Relaxed surfaces of PtMg (P213)

Miller indices refer to the conventional cell with roughly a = 4.9 Å. A slab's termination, or an adsorbate's site, needn't be the most stable one. Unless it was free, the lattice is the bulk crystal's, which may come from another functional.

A (100) slab (12 Mg and 12 Pt atoms), relaxed in r2SCAN:
24
Lattice="5.0428 0 0 0 5.0428 0 0 0 27.9656" pbc="T T F"
Mg 0.903 1.891 7.173
Pt 1.81 4.423 7.469
Mg 4.316 4.276 8.008
Pt 3.378 1.809 8.231
Pt 0.666 0.783 9.689
Mg 1.708 3.286 9.765
Mg 3.251 0.773 10.664
Pt 4.251 3.254 10.722
Mg 0.749 1.746 12.243
Pt 1.757 4.313 12.215
Mg 4.234 4.26 13.195
Pt 3.234 1.779 13.25
Pt 0.713 0.743 14.715
Mg 1.713 3.305 14.771
Mg 3.271 0.776 15.722
Pt 4.279 3.251 15.751
Pt 1.729 4.31 17.244
Mg 0.729 1.749 17.302
Mg 4.229 4.279 18.2
Pt 3.187 1.739 18.277
Pt 0.857 0.712 19.734
Mg 1.795 3.288 19.958
Pt 4.332 3.141 20.497
Mg 3.424 0.631 20.792

A (210) slab (20 Mg and 20 Pt atoms), relaxed in r2SCAN:
40
Lattice="5.0428 0 0 0 11.276 0 0 0 24.0428" pbc="T T F"
Mg 0.382 8.838 7.026
Mg 1.769 0.869 7.246
Pt 1.295 6.269 7.302
Mg 4.353 2.699 7.397
Pt 1.894 3.62 7.44
Pt 2.909 8.567 7.569
Mg 3.779 5.942 7.837
Pt 4.241 11.142 7.855
Pt 1.589 10.363 9.164
Pt 0.652 1.917 9.537
Mg 0.897 4.704 9.507
Mg 1.718 7.516 9.656
Pt 3.44 3.864 9.875
Mg 4.085 9.347 9.854
Mg 3.2 1.098 10.008
Pt 4.294 6.636 10.423
Mg 0.702 11.261 11.502
Mg 1.744 3.083 11.786
Pt 1.785 5.815 11.79
Pt 0.662 8.611 11.866
Pt 3.184 10.558 12.177
Pt 4.306 2.078 12.253
Mg 4.266 4.81 12.256
Mg 3.223 7.908 12.541
Pt 1.772 1.257 13.619
Mg 0.679 6.796 14.035
Pt 0.919 4.029 14.168
Mg 1.564 9.822 14.189
Mg 4.239 0.377 14.387
Mg 3.419 3.19 14.536
Pt 3.173 5.976 14.506
Pt 4.11 8.806 14.879
Mg 1.258 1.952 16.205
Pt 1.72 8.027 16.188
Pt 0.388 10.603 16.474
Pt 4.416 4.273 16.602
Mg 1.831 5.195 16.646
Pt 3.816 1.624 16.741
Mg 4.29 7.024 16.796
Mg 2.903 10.331 17.017

A (110) slab (12 Mg and 12 Pt atoms), relaxed in r2SCAN:
24
Lattice="5.0428 0 0 0 7.1316 0 0 0 24.5806" pbc="T T F"
Mg 1.913 1.774 7.171
Mg 0.741 5.935 7.789
Pt 4.405 1.083 8.021
Pt 3.259 5.521 8.569
Pt 0.686 3.478 8.761
Pt 1.81 0.697 9.515
Mg 3.249 3.011 9.544
Mg 4.242 7.124 10.377
Mg 1.682 5.321 10.645
Mg 0.757 2.412 11.316
Pt 4.267 4.599 11.499
Pt 3.246 1.88 12.09
Pt 0.725 7.035 12.491
Pt 1.745 4.316 13.082
Mg 3.279 6.503 13.264
Mg 4.204 3.593 13.935
Mg 1.721 1.791 14.203
Mg 0.727 5.904 15.037
Pt 4.331 1.085 15.066
Pt 3.207 5.437 15.819
Pt 0.738 3.394 16.012
Pt 1.884 0.7 16.56
Mg 3.262 2.979 16.791
Mg 4.434 0.009 17.409

A (111) slab (16 Mg and 16 Pt atoms), relaxed in r2SCAN with the first 14 atoms held:
32
Lattice="7.1316 0 0 3.5658 6.1761 0 0 0 25.6978" pbc="T T F"
Pt 2.831 0.424 11.003
Pt 5.349 2.24 11.003
Pt 2.517 3.512 11.003
Mg 7.805 1.67 11.884
Mg 4.676 4.758 11.884
Mg 8.914 5.924 11.884
Pt 7.132 4.117 12.715
Mg 3.566 2.059 12.983
Pt 1.783 0.181 13.914
Pt 6.083 1.453 13.914
Pt 2.831 4.541 13.914
Mg 8.241 2.699 14.795
Mg 5.349 3.865 14.795
Mg 7.805 5.788 14.795
Mg 0 0 7.207
Pt 6.529 2.553 8.213
Pt 8.787 4.378 8.213
Pt 6.078 5.421 8.213
Mg 4.688 0.668 8.915
Mg 1.801 1.782 8.915
Mg 4.209 3.726 8.915
Pt 0 0 9.807
Mg 7.132 4.117 10.177
Pt 3.566 2.059 15.747
Mg 0 0 15.836
Pt 6.443 2.639 16.888
Pt 8.756 4.26 16.888
Pt 6.196 5.453 16.888
Mg 4.737 0.634 17.705
Mg 1.747 1.757 17.705
Mg 4.214 3.785 17.705
Pt 0 0 18.296
